Relaxed point defects in In2GeCdN4 (I-4)

Each is one defect in a periodic cell, named by the atoms that it adds and removes. Nearby atoms may have rearranged, and its site needn't be the most stable one. Unless it was free, the lattice is the bulk crystal's, which may come from another functional.

In in place of one Ge atom (Cd8Ge7In17N32, charge -1), relaxed in r2SCAN+rVV10:
64
Lattice="-9.6413 0 0 0 -9.6413 0 -4.8206 -4.8206 9.7748" pbc="T T T"
In -9.644 -9.639 0.038
Ge -2.415 -7.234 0.004
In -0.003 -4.82 0.002
Ge -7.236 -2.402 0.006
In -4.823 0.001 0.001
N -1.386 -8.359 1.104
N -6.161 -8.341 1.059
N -8.262 -6.088 1.06
N -3.463 -6.095 1.072
N -1.388 -3.555 1.058
N -6.186 -3.543 1.074
N -8.263 -1.278 1.106
N -3.483 -1.297 1.061
In -2.454 -9.66 2.428
In -7.189 -9.62 2.427
Cd -9.652 -7.201 2.421
Cd -4.823 -7.222 2.438
In -7.224 -4.834 2.432
In -2.42 -4.811 2.432
Cd -9.636 -2.448 2.418
Cd -4.821 -2.423 2.438
N -10.9 -10.833 3.676
N -8.381 -8.451 3.678
N -5.937 -10.693 3.796
N -3.705 -8.591 3.797
N -10.783 -5.848 3.791
N -5.932 -5.847 3.79
N -8.5 -3.795 3.79
N -3.707 -3.795 3.791
In -9.642 -9.641 4.885
Ge -4.825 -9.639 4.889
In -7.202 -7.198 4.886
In -2.443 -7.198 4.892
Ge -9.644 -4.818 4.88
Ge -4.822 -4.819 4.884
In -7.203 -2.442 4.892
In -2.445 -2.436 4.886
N -3.799 -10.778 5.983
N -5.851 -8.5 5.982
N -8.593 -5.931 5.977
N -3.798 -5.928 5.983
N -10.695 -3.706 5.975
N -5.848 -3.712 5.982
N -8.451 -10.897 6.097
N -10.834 -8.386 6.094
In -9.624 -12.092 7.342
In -4.834 -12.06 7.34
In -9.665 -7.19 7.342
In -4.812 -7.221 7.34
Cd -12.064 -4.822 7.338
Cd -7.222 -4.82 7.338
Cd -12.089 -9.648 7.356
Cd -7.198 -9.632 7.359
N -13.191 -13.101 8.7
N -8.347 -13.122 8.711
N -10.921 -11.022 8.668
N -6.085 -11.024 8.715
N -13.201 -8.258 8.715
N -8.366 -8.259 8.668
N -10.94 -6.161 8.713
N -6.095 -6.181 8.701
In -9.645 -9.639 9.74
Ge -12.048 -12.05 9.764
Ge -7.241 -7.229 9.764
